Relaxed structures: amorphous SiO2/HfO2 with an oxide layer of 50% Al and 50% Mo

Each slab has the added oxide between SiO2 below and HfO2 above. Learned potentials melted, quenched and relaxed it. DFT then relaxed only its middle, for up to 12 steps.

A slab (Al4Hf24Mo4O114Si24), relaxed in r2SCAN:
170
Lattice="10.5 0 0 0 10.5 0 0 0 30" pbc="T T F"
O 0.666 5.363 5.409
O 9.705 2.914 5.49
O 4.953 0.424 5.849
O 2.442 7.147 5.778
O 10.183 0.298 5.918
O 7.594 1.298 5.929
O 0.193 8.203 6.015
O 2.316 9.972 6.015
Si 10.303 4.247 6.224
Si 0.956 6.766 6.232
Si 9.18 1.547 6.267
O 4.221 5.457 6.257
O 5.508 2.968 6.384
Si 6.073 1.426 6.531
O 6.653 5.391 6.522
O 4.506 8.368 6.477
Si 0.749 9.684 6.481
Si 3.874 9.891 6.552
O 9.153 5.271 6.683
Si 3.725 6.947 6.714
Si 5.353 4.503 6.901
O 0.578 3.699 7.545
Si 7.882 5.614 7.527
O 0.909 6.389 7.831
O 9.308 1.839 7.866
O 6.154 0.969 8.097
O 0.769 9.697 8.114
O 3.804 10.355 8.116
O 7.91 7.113 8.178
O 3.369 6.848 8.31
O 5.13 4.514 8.522
Si 10.492 2.656 8.641
O 7.689 4.542 8.749
O 1.204 1.643 9.019
Si 2.011 6.292 9.017
Si 4.909 0.551 9.066
Si 1.018 0.058 9.501
Si 6.327 4.723 9.601
O 2.27 4.847 9.706
Si 7.708 7.169 9.79
O 4.436 1.814 9.974
O 9.916 3.344 9.966
O 5.454 9.929 10.073
O 6.383 6.259 10.162
O 1.452 7.237 10.211
O 9.001 6.404 10.417
O 7.675 8.658 10.364
O 2.331 10.135 10.386
O 10.299 10.385 10.628
O 6.308 3.578 10.714
Si 6.635 9.643 11.123
Si 5 2.736 11.182
Si 2.489 4.442 11.271
Si 10.332 3.253 11.519
O 7.373 0.55 11.572
O 3.933 3.86 11.573
O 1.431 3.311 11.673
Si 1.486 7.11 11.827
Si 9.29 6.067 11.95
Si 2.465 9.926 12.009
Si 10.258 0.337 12.237
O 9.873 1.91 12.225
O 9.674 4.538 12.244
O 2.279 5.752 12.195
O 2.233 8.372 12.418
O 6.033 8.904 12.41
O 5.449 1.956 12.517
O 10.481 7.026 12.462
O 1.297 0.271 12.732
O 7.854 6.304 12.731
O 3.853 10.319 12.656
Si 6.961 1.474 12.875
O 7.801 2.735 13.35
O 9.356 10.144 13.381
Hf 5.133 9.699 13.99
O 6.841 0.407 14.152
Mo 7.334 6.73 14.438
O 6.983 8.405 14.637
O 4.028 8.031 14.725
Al 8.666 3.027 14.811
Al 8.533 10.325 14.926
O 4.082 0.873 15.045
O 10.291 3.723 15.133
O 6.059 5.838 15.235
O 8.83 6.563 15.313
O 8.675 1.468 15.702
O 2.211 5.218 15.723
O 4.878 3.554 15.955
O 7.548 3.752 15.978
O 2.297 2.643 16.18
Mo 3.971 2.074 16.304
O 8.948 9.237 16.296
Mo 0.913 4.387 16.392
O 5.398 9.347 16.363
Mo 3.98 8.184 16.495
O 2.443 8.991 16.843
O 5.926 1.326 16.892
Al 7.479 2.161 16.915
O 10.49 5.804 16.994
Hf 6.113 4.815 17.226
Hf 9.105 7.392 17.22
O 4.323 6.654 17.351
O 7.366 6.372 17.66
O 3.729 1.102 17.999
O 7.933 0.939 18.247
O 1.183 3.773 18.227
O 0.212 8.458 18.223
Hf 6.059 10.261 18.197
O 7.132 3.387 18.282
O 0.647 0.706 18.379
O 4.138 3.872 18.466
O 7.692 8.81 18.529
O 4.277 9.031 18.559
Hf 2.377 10.178 18.719
Hf 9.437 10.112 18.78
Al 2.608 4.586 19.011
O 9.29 6.548 19.394
O 2.371 6.265 19.492
O 5.666 6.168 19.661
O 5.809 0.956 19.776
Hf 7.35 7.223 19.834
Hf 0.602 2.231 19.912
Hf 4.264 2.305 19.886
Hf 7.681 2.342 19.941
Hf 0.525 7.39 19.904
Hf 4.188 7.473 19.884
O 9.438 1.026 20.216
O 2.456 1.075 20.157
O 9.419 3.482 20.329
O 2.282 8.761 20.25
O 2.393 3.564 20.422
O 5.898 8.615 20.413
O 9.603 8.89 20.431
O 5.915 3.377 20.503
O 0.644 2.321 22.029
O 4.147 2.319 22.024
O 7.645 2.323 22.023
O 0.653 7.572 22.01
O 4.147 7.57 22.021
O 7.646 7.572 22.014
O 0.652 4.847 22.213
O 4.15 4.846 22.214
O 7.65 4.85 22.212
O 0.65 10.102 22.207
O 4.151 10.098 22.22
O 7.648 10.1 22.215
Hf 2.4 3.731 22.507
Hf 5.9 3.733 22.503
Hf 9.399 3.735 22.508
Hf 2.399 8.984 22.499
Hf 5.9 8.985 22.505
Hf 9.399 8.987 22.493
Hf 0.649 1.066 23.608
Hf 4.15 1.07 23.609
Hf 7.65 1.071 23.607
Hf 0.652 6.324 23.597
Hf 4.151 6.317 23.604
Hf 7.651 6.322 23.599
O 2.399 2.363 23.983
O 5.897 2.364 23.978
O 9.393 2.367 23.985
O 2.402 5.173 24.029
O 5.901 5.171 24.027
O 9.401 5.178 24.027
O 2.394 7.615 23.974
O 5.903 7.613 23.977
O 9.401 7.618 23.964
O 2.396 10.421 24.028
O 5.902 10.421 24.035
O 9.402 10.423 24.025

A slab (Al4Hf24Mo4O114Si24), relaxed in r2SCAN:
170
Lattice="10.5 0 0 0 10.5 0 0 0 30" pbc="T T F"
O 9.567 7.525 5.276
O 6.724 8.22 5.255
O 1.742 6.793 5.732
O 4.538 7.1 5.776
Si 8.147 7.855 6.044
Si 5.357 8.448 6.193
Si 0.199 6.823 6.255
O 7.968 3.675 6.425
O 10.166 5.298 6.504
Si 3.17 6.574 6.504
O 4.016 9.436 6.535
O 6.979 1.038 6.717
O 5.403 3.307 6.705
O 3.407 5.007 6.756
O 8.493 9.266 6.826
O 7.877 6.436 6.889
Si 6.842 2.643 7.053
Si 8.683 5.002 7.11
Si 7.304 10.127 7.538
O 6.141 8.973 7.55
Si 4.506 4.257 7.672
O 0.11 7.643 7.656
O 3.148 7.397 7.909
Si 3.329 9.028 7.984
O 1.824 9.548 8.233
O 5.345 5.358 8.585
O 6.963 2.756 8.663
O 3.683 3.305 8.683
O 8.854 4.557 8.684
Si 0.592 8.653 8.82
O 7.638 0.006 9.065
O 9.391 1.949 9.31
O 4.172 9.455 9.3
O 10.077 9.801 9.304
Si 8.326 3.186 9.426
Si 9.033 0.4 9.817
O 1.896 5.056 9.997
Si 3.196 4.031 10.108
Si 5.588 5.78 10.148
O 1.044 7.645 10.054
O 5.129 7.287 10.298
Si 4.635 8.744 10.645
Si 0.886 6.161 10.711
O 4.475 4.781 10.834
O 7.101 5.801 10.761
O 9.788 5.859 10.778
O 2.848 2.782 11.038
O 7.824 3.311 10.978
O 5.779 9.716 11.218
O 8.393 8.111 11.338
O 8.947 0.337 11.413
Si 8.428 6.515 11.48
O 3.444 8.565 11.742
O 2.3 0.386 11.957
Si 2.235 1.957 12.236
O 6.072 1.629 12.279
Si 7.07 2.88 12.32
O 1.353 6.08 12.299
O 0.694 2.482 12.398
Al 8.577 9.464 12.431
Si 5.907 0.022 12.607
Si 3.051 9.707 12.814
O 6.311 4.09 13.107
O 8.569 6.238 13.084
O 8.374 2.414 13.272
O 7.18 9.97 13.386
O 4.479 10.293 13.37
O 3.023 2.251 13.624
Si 0.958 5.606 13.765
O 9.702 8.905 13.757
Mo 10.04 2.475 13.882
O 0.016 4.28 13.947
O 2.102 9.249 14
O 0.101 0.837 14.182
Al 9.2 7.28 14.345
O 2.337 5.174 14.624
Si 5.95 4.39 14.664
Al 0.556 9.645 14.677
O 0.35 6.713 14.756
Si 3.689 2.306 15.077
O 4.585 3.649 15.118
O 5.86 5.871 15.253
O 7.286 3.675 15.361
O 4.914 1.226 15.46
O 9.594 2.586 15.732
O 8.222 7.503 15.723
O 2.551 2.007 16.17
O 6.012 9.095 16.32
Mo 2.148 5.666 16.385
O 0.809 9.96 16.388
O 7.401 0.911 16.451
O 2.704 7.332 16.632
Mo 7.929 2.638 16.711
Hf 6.67 7 16.678
Mo 5.623 0.2 16.782
Al 2.04 0.531 16.99
O 0.64 5.135 17.118
O 3.672 10.176 17.103
O 3.316 4.795 17.335
O 6.503 3.053 17.686
O 7.515 5.841 17.961
O 8.931 3.308 18.152
O 5.144 7.446 18.212
Hf 3.465 8.491 18.183
O 5.629 0.481 18.542
O 1.678 0.389 18.731
O 9.163 0.499 18.807
O 1.596 8.175 18.814
O 9.048 8.177 18.781
O 1.912 3.012 18.934
Hf 0.166 4.099 19.011
Hf 10.457 9.465 19.122
O 5.316 4.978 19.249
Hf 7.291 4.405 19.295
Hf 3.441 4.336 19.454
O 1.567 5.459 19.653
O 9.305 5.236 19.938
O 3.696 8.068 20.221
O 7.084 2.597 20.256
Hf 1.895 1.501 20.38
O 3.92 2.684 20.399
Hf 5.39 6.815 20.367
Hf 8.667 7.14 20.415
Hf 5.417 1.239 20.544
Hf 8.789 1.401 20.464
O 10.46 2.702 20.48
O 6.889 8.014 20.536
Hf 1.894 7.176 20.591
O 0.162 0.145 20.924
O 3.597 0.279 20.944
O 0.046 7.943 20.85
O 7.115 0.224 21.035
O 7.051 5.524 20.981
O 3.587 5.615 21.028
O 1.836 1.388 22.62
O 5.347 1.389 22.617
O 8.841 1.395 22.617
O 1.844 6.637 22.612
O 5.339 6.64 22.614
O 8.84 6.643 22.612
O 1.842 4.108 22.808
O 5.34 4.11 22.805
O 8.841 4.115 22.812
O 1.839 9.36 22.809
O 5.34 9.362 22.814
O 8.84 9.365 22.808
Hf 0.092 5.227 23.095
Hf 3.591 5.226 23.095
Hf 7.09 5.229 23.095
Hf 0.09 10.48 23.101
Hf 3.59 10.474 23.1
Hf 7.09 10.481 23.102
Hf 1.84 2.641 24.203
Hf 5.341 2.643 24.199
Hf 8.84 2.642 24.203
Hf 1.839 7.888 24.198
Hf 5.339 7.889 24.201
Hf 8.839 7.893 24.197
O 0.088 1.347 24.578
O 3.592 1.346 24.569
O 7.094 1.348 24.577
O 0.091 3.79 24.626
O 3.591 3.788 24.625
O 7.088 3.791 24.624
O 0.092 6.596 24.566
O 3.59 6.594 24.57
O 7.089 6.597 24.569
O 0.088 9.038 24.625
O 3.587 9.036 24.628
O 7.09 9.038 24.627

A slab (Al4Hf24Mo4O114Si24), relaxed in r2SCAN:
170
Lattice="10.5 0 0 0 10.5 0 0 0 30" pbc="T T F"
O 8.241 4.316 5.379
O 5.349 4.508 5.511
O 0.232 5.026 5.498
O 10.277 2.437 5.9
O 2.716 5.594 5.912
O 0.695 7.567 5.968
Si 9.689 3.949 6.084
O 0.072 10.287 6.147
Si 6.854 4.629 6.193
O 8.18 1.117 6.341
Si 1.188 6.043 6.316
O 2.595 9.152 6.327
Si 3.985 4.705 6.437
O 5.634 1.477 6.56
Si 0.996 9.025 6.635
Si 9.772 1.103 6.699
O 3.477 3.138 6.675
O 6.851 6.189 6.703
O 5.046 8.304 7.14
Si 7.044 1.832 7.255
O 6.988 3.467 7.345
Si 4.295 1.884 7.373
Si 3.743 9.258 7.477
Si 5.669 6.847 7.643
O 3.729 0.395 7.69
O 9.613 4.097 7.712
O 4.532 5.652 7.687
O 0.929 5.877 7.927
O 0.747 9.041 8.246
O 9.845 1.242 8.35
Si 10.188 5.199 8.75
O 7.288 1.22 8.751
O 4.702 2.615 8.757
O 3.22 8.6 8.87
O 8.946 6.193 9.034
O 6.398 7.083 9.068
Si 1.725 8.769 9.536
Si 8.693 1.48 9.562
O 2.568 2.703 9.948
O 0.28 4.347 9.943
Si 7.634 6.501 9.915
Si 4.112 2.298 10.21
O 8.586 2.927 10.317
O 1.402 7.398 10.354
O 1.58 10.131 10.486
O 4.308 0.755 10.704
Si 1.427 3.548 10.717
O 7.221 5.131 10.653
O 8.88 0.453 10.83
O 8.008 7.679 10.929
O 4.774 3.26 11.323
O 0.661 2.234 11.37
Si 8.116 4.028 11.432
O 2.174 4.795 11.43
O 6.284 9.717 11.392
Si 1.209 0.712 11.628
Si 1.938 6.434 11.603
Si 5.024 0.038 12.003
O 3.347 7.031 12.006
Si 7.167 8.489 12.035
O 9.262 4.798 12.267
Si 9.043 0.105 12.423
O 7.142 3.327 12.515
O 2.502 1.044 12.629
O 0.153 0.031 12.662
Si 5.61 2.903 12.654
O 0.758 6.482 12.699
O 5.5 1.313 12.931
O 6.198 7.54 12.873
O 8.353 9.229 12.861
O 4.22 9.505 12.967
Al 4.488 7.734 13.057
Si 10.207 5.468 13.436
O 8.424 1.189 13.505
O 4.993 3.792 13.887
O 0.429 4.26 14.213
Mo 2.39 0.878 14.462
O 9.497 6.439 14.525
O 4.166 6.657 14.531
O 1.049 1.834 14.96
Mo 4.319 4.96 15.143
O 3.726 1.565 15.193
O 2.211 9.639 15.15
Mo 8.244 1.27 15.372
O 9.092 10.165 15.516
O 9.025 2.818 15.603
O 2.8 4.402 15.615
Al 0.255 3.521 15.792
O 6.525 1.257 15.873
Al 10.298 6.665 16.027
O 1.688 6.978 16.01
Mo 2.675 8.385 16.418
O 5.308 4.913 16.598
O 4.384 8.245 16.675
O 10.419 5.066 16.77
O 9.939 8.093 17.025
Al 8.916 9.595 17.213
O 0.615 2.671 17.329
O 8.455 0.954 17.454
O 2.038 9.004 17.929
Hf 6.357 0.923 18.017
O 7.285 9.351 18.049
O 6.368 2.862 18.541
O 3.755 3.356 18.484
O 6.638 6.394 18.581
O 4.767 10.122 18.637
O 4.147 6.541 18.659
Hf 0.006 1.568 18.832
O 9.042 3.11 18.769
Hf 10.409 4.628 18.774
Hf 5.263 4.662 18.761
O 9.336 6.415 18.833
Hf 5.611 8.109 18.805
O 9.883 9.91 18.779
Hf 0.227 7.939 19.071
O 1.335 6.122 19.173
O 1.866 0.909 19.453
O 0.991 3.27 19.849
O 6.984 0.916 19.967
Hf 2.899 2.804 20.111
Hf 3.19 10.038 20.06
Hf 7.769 2.917 20.226
Hf 7.907 6.332 20.216
Hf 2.948 6.622 20.225
Hf 8.254 9.869 20.219
O 1.795 8.402 20.309
O 6.672 4.637 20.372
O 6.943 8.258 20.36
O 3.916 4.734 20.617
O 4.314 8.24 20.562
O 4.097 1.23 20.729
O 9.402 1.223 20.651
O 9.273 4.721 20.695
O 9.491 8.179 20.678
O 2.978 2.968 22.317
O 8.227 2.962 22.318
O 2.977 6.463 22.317
O 8.226 6.466 22.317
O 2.976 9.962 22.316
O 8.226 9.965 22.318
O 0.257 2.963 22.513
O 5.506 2.963 22.515
O 0.255 6.459 22.514
O 5.506 6.465 22.512
O 0.253 9.962 22.514
O 5.507 9.964 22.514
Hf 4.394 1.213 22.798
Hf 9.642 1.213 22.8
Hf 4.392 4.714 22.8
Hf 9.642 4.711 22.801
Hf 4.392 8.215 22.799
Hf 9.641 8.211 22.799
Hf 1.73 2.963 23.904
Hf 6.979 2.963 23.904
Hf 1.729 6.46 23.904
Hf 6.978 6.464 23.903
Hf 1.728 9.961 23.901
Hf 6.98 9.963 23.905
O 0.585 1.213 24.327
O 3.026 1.215 24.269
O 5.834 1.213 24.329
O 8.277 1.216 24.275
O 0.583 4.711 24.33
O 3.026 4.716 24.276
O 5.832 4.715 24.327
O 8.274 4.714 24.272
O 0.585 8.211 24.324
O 3.027 8.213 24.274
O 5.835 8.216 24.326
O 8.277 8.214 24.276

A slab (Al4Hf24Mo4O114Si24), relaxed in r2SCAN:
170
Lattice="10.5 0 0 0 10.5 0 0 0 30" pbc="T T F"
O 6.974 1.133 5.389
O 1.548 0.157 5.613
O 4.211 0.313 5.57
O 9.504 0.503 5.579
O 8.792 3.213 5.579
Si 8.408 1.641 5.978
O 10.424 8.464 6.107
Si 5.689 0.572 6.24
O 9.564 5.928 6.227
Si 2.854 0.858 6.285
Si 0.152 10.073 6.272
O 3.076 2.492 6.36
Si 8.686 4.574 6.524
O 7.142 5.053 6.506
O 6.045 9.573 6.734
Si 9.586 7.378 7.004
O 4.683 4.481 7.122
O 8.088 7.968 7.103
O 5.433 1.809 7.276
Si 4.251 2.934 7.422
O 8.391 1.663 7.612
Si 5.97 5.375 7.569
O 5.741 6.997 7.648
Si 6.633 8.383 7.647
O 2.651 0.529 7.896
O 0.215 10.229 7.908
O 0.504 2.255 7.95
O 9.149 4.119 8.018
Si 9.465 2.589 8.414
Si 1.196 0.878 8.529
O 10.138 7.206 8.537
O 3.826 2.789 8.961
O 6.43 4.784 9.005
O 6.766 9.087 9.089
O 9.359 2.357 9.989
O 1.21 1.088 10.128
Si 10.478 7.007 10.081
O 2.145 4.236 10.261
Si 3.549 3.466 10.385
O 10.31 5.434 10.53
Si 6.133 9.525 10.54
O 4.739 10.412 10.543
Si 6.269 4.396 10.582
O 1.507 7.37 10.575
O 4.665 4.573 10.824
Si 0.032 1.838 10.989
O 9.509 7.984 10.957
O 7.378 10.353 11.181
O 6.56 2.926 11.281
Si 0.964 4.582 11.306
O 7.338 5.347 11.342
O 3.531 2.233 11.413
O 5.749 8.23 11.453
Si 4.058 0.742 11.807
O 9.9 0.673 11.848
O 0.463 3.138 11.855
Si 1.848 7.114 12.167
Si 8.439 0.235 12.335
O 1.561 5.526 12.483
O 3.397 7.404 12.472
Si 9.578 8.095 12.588
O 2.913 0.074 12.713
O 5.359 0.979 12.747
Si 6.418 2.184 12.742
Si 4.982 7.642 12.771
Si 7.407 5.874 12.863
O 0.661 7.922 12.991
O 8.583 6.939 13.11
O 7.827 1.487 13.173
O 5.866 6.301 13.156
O 8.832 9.412 13.173
O 5.873 3.171 13.918
O 7.914 4.774 13.977
O 5.117 8.516 14.093
Al 2.353 0.659 14.267
O 0.786 1.256 14.55
O 3.453 2.023 14.722
Mo 4.651 3.167 15.368
O 3.936 4.688 15.432
Al 5.93 8.081 15.542
O 9.942 8.767 15.595
O 2.77 9.909 15.596
Al 10.421 2.086 15.746
O 6.99 6.626 15.749
O 7.114 9.378 15.684
Mo 7.917 5.065 15.828
O 9.558 3.722 15.857
O 6.709 3.995 16.308
O 9.126 0.986 16.378
Mo 8.752 9.7 16.352
O 4.646 8.011 16.802
O 4.848 2.577 17.029
O 0.945 2.61 17.134
Mo 3.566 9.534 17.133
O 4.861 0.125 17.286
O 8.935 5.614 17.326
Al 10.298 4.117 17.451
O 8.622 8.992 17.955
O 2.489 0.029 18.338
O 0.62 5.18 18.576
O 6.603 5.776 18.841
O 3.176 8.243 18.798
O 6.832 0.527 18.901
O 10.143 0.512 18.948
Hf 5.176 1.828 18.948
O 9.796 3.123 18.87
O 3.304 5.645 18.908
O 6.518 8.224 18.938
Hf 1.347 1.72 18.994
O 6.841 3.013 18.953
Hf 8.288 7.078 18.976
O 3.218 2.623 19.088
O 10.332 7.771 19.131
Hf 1.595 6.778 19.345
Hf 4.947 6.872 19.277
Hf 8.444 1.627 19.407
O 4.763 0.212 20.244
O 8.615 5.521 20.333
Hf 3.265 4.214 20.405
Hf 6.772 4.398 20.401
Hf 10.182 9.498 20.374
Hf 3.073 9.62 20.439
Hf 6.64 9.601 20.383
Hf 10.28 4.369 20.46
O 1.441 0.24 20.637
O 1.328 2.932 20.738
O 4.98 5.45 20.74
O 8.455 0.167 20.8
O 5.047 2.948 20.795
O 8.365 8.184 20.774
O 1.52 5.503 20.876
O 1.54 8.193 20.896
O 4.87 8.192 20.877
O 8.468 2.98 20.959
O 3.195 4.084 22.53
O 6.706 4.082 22.533
O 10.203 4.084 22.533
O 3.198 9.332 22.525
O 6.706 9.332 22.527
O 10.201 9.332 22.526
O 3.197 1.555 22.725
O 6.703 1.554 22.722
O 10.199 1.556 22.727
O 3.201 6.804 22.725
O 6.699 6.802 22.721
O 10.198 6.803 22.726
Hf 1.448 2.671 23.017
Hf 4.95 2.669 23.009
Hf 8.451 2.673 23.014
Hf 1.448 7.918 23.007
Hf 4.951 7.919 23.01
Hf 8.45 7.92 23.008
Hf 3.198 0.08 24.112
Hf 6.701 0.083 24.112
Hf 10.199 0.08 24.113
Hf 3.198 5.332 24.117
Hf 6.699 5.335 24.116
Hf 10.199 5.333 24.119
O 1.448 1.226 24.543
O 4.95 1.228 24.535
O 8.449 1.23 24.541
O 1.451 4.037 24.493
O 4.946 4.037 24.481
O 8.454 4.038 24.491
O 1.448 6.48 24.54
O 4.951 6.48 24.543
O 8.445 6.481 24.54
O 1.452 9.283 24.482
O 4.95 9.287 24.48
O 8.453 9.287 24.483

A slab (Al4Hf24Mo4O114Si24), relaxed in r2SCAN:
170
Lattice="10.5 0 0 0 10.5 0 0 0 30" pbc="T T F"
O 3.003 5.303 5.361
O 2.218 7.992 5.394
O 0.328 6.162 5.594
O 0.389 10.054 5.631
O 3.007 0.001 5.924
O 3.948 2.685 5.915
Si 1.937 6.441 5.899
O 8.006 0.011 6.052
O 5.602 4.932 6.141
O 9.13 8.247 6.12
Si 4.059 4.326 6.207
Si 1.809 9.397 6.156
O 8.254 5.712 6.358
Si 9.46 9.825 6.415
Si 9.542 6.713 6.472
Si 3.913 1.186 6.633
O 5.473 0.71 6.789
Si 6.841 5.403 7.138
Si 6.946 0.243 7.295
O 2.064 6.485 7.524
O 3.537 4.511 7.687
O 1.465 8.93 7.719
O 9.767 10.467 7.905
O 6.519 6.773 7.961
O 10.076 6.903 7.998
O 3.166 1.264 8.079
O 7.665 1.368 8.246
O 7.048 4.171 8.193
O 6.835 9.361 8.165
Si 1.074 7.456 8.359
O 1.159 4.355 8.575
Si 9.141 1.09 8.921
Si 2.726 4.381 9.043
Si 6.793 7.977 9.02
O 10.055 2.446 9.157
O 9.069 4.858 9.424
Si 10.415 3.963 9.521
Si 2.995 1.462 9.64
Si 7.588 4.287 9.719
O 2.871 3.024 9.925
O 1.295 6.812 9.862
O 5.371 8.202 9.864
O 1.66 0.634 9.97
O 8.1 7.83 9.967
O 3.426 5.424 10.07
O 0.12 8.897 10.211
O 9.021 0.453 10.381
O 4.265 0.94 10.486
O 7.698 2.879 10.517
O 6.715 5.237 10.733
Si 1.339 9.821 10.835
O 2.765 9.009 10.91
O 0.433 4.434 10.996
Si 9.318 8.176 10.988
Si 4.352 8.5 11.1
Si 0.781 6.022 11.204
Si 3.548 5.723 11.657
O 9.957 6.843 11.684
Si 9.444 0.215 11.947
O 4.266 7.133 11.919
Si 4.876 0.664 11.955
O 6.309 1.32 12.078
Si 7.514 2.361 12.056
O 8.809 9.212 12.14
O 5.035 9.571 12.099
O 0.568 10.479 12.135
O 2.038 5.909 12.242
O 4.627 4.684 12.328
Si 6.243 4.962 12.283
O 8.823 1.566 12.623
O 7.082 3.698 12.87
O 3.874 1.205 13.123
O 6.593 6.244 13.24
O 1.429 1.166 14.644
Mo 3.025 0.679 14.705
O 9.417 10.327 14.739
O 3.079 9.431 14.908
O 7.086 1.196 15.022
Mo 6.247 6.563 15.059
O 4.596 7.014 15.395
O 2.626 3.884 15.667
Mo 8.512 0.757 15.831
O 6.603 5.13 15.848
O 7.163 7.882 15.887
O 3.735 1.33 16.224
O 9.448 2.253 16.324
O 2.235 6.521 16.555
Hf 3.229 8.308 16.787
Mo 2.706 4.871 17.042
Al 6.623 8.952 17.177
O 4.953 9.435 17.18
O 1.686 9.302 17.333
O 7.963 10.112 17.263
O 4.452 4.956 17.407
Al 0.069 2.701 17.594
O 1.235 1.439 17.803
Al 2.947 1.557 17.768
O 1.1 4.172 17.854
O 3.488 2.888 18.742
O 3.582 8.013 18.793
O 9.525 3.114 18.939
O 6.642 8.468 18.9
O 3.122 0.359 19.111
O 9.872 8.608 19.058
Hf 1.005 9.924 19.087
O 9.83 0.594 19.22
O 6.524 3.288 19.172
O 6.555 5.776 19.2
O 6.438 0.469 19.32
O 2.777 5.443 19.286
Hf 4.858 4.49 19.409
O 10.011 5.666 19.383
Hf 4.813 9.698 19.45
Hf 8.243 9.847 19.531
Hf 8.191 4.523 19.621
Al 1.109 4.787 19.677
O 1.236 3.208 20.538
O 1.413 8.397 20.476
Hf 3.025 7.106 20.582
Hf 10.041 7.276 20.625
Hf 2.99 1.944 20.671
Hf 6.439 1.959 20.71
Hf 9.973 2.006 20.684
Hf 6.528 7.188 20.662
O 4.823 8.38 20.936
O 8.214 8.391 20.945
O 1.24 0.684 21.034
O 4.669 3.137 20.964
O 4.751 5.845 21.042
O 4.663 0.604 21.12
O 8.232 3.173 21.091
O 8.227 0.644 21.154
O 1.24 5.934 21.157
O 8.213 5.895 21.157
O 2.982 1.789 22.8
O 6.479 1.789 22.797
O 9.98 1.791 22.797
O 2.982 7.036 22.784
O 6.486 7.04 22.783
O 9.989 7.037 22.781
O 2.985 4.507 22.983
O 6.484 4.51 22.976
O 9.984 4.509 22.981
O 2.983 9.761 22.988
O 6.482 9.763 22.991
O 9.985 9.763 22.985
Hf 1.234 0.378 23.279
Hf 4.733 0.378 23.284
Hf 8.234 0.378 23.28
Hf 1.235 5.624 23.264
Hf 4.734 5.626 23.262
Hf 8.234 5.627 23.262
Hf 2.984 3.042 24.382
Hf 6.483 3.045 24.377
Hf 9.982 3.043 24.379
Hf 2.983 8.285 24.371
Hf 6.484 8.287 24.373
Hf 9.986 8.286 24.369
O 1.234 6.988 24.739
O 4.737 6.993 24.735
O 8.236 6.994 24.735
O 1.229 1.744 24.754
O 4.735 1.747 24.757
O 8.231 1.749 24.753
O 1.234 4.187 24.797
O 4.735 4.191 24.797
O 8.231 4.193 24.796
O 1.234 9.43 24.801
O 4.73 9.434 24.806
O 8.237 9.435 24.801
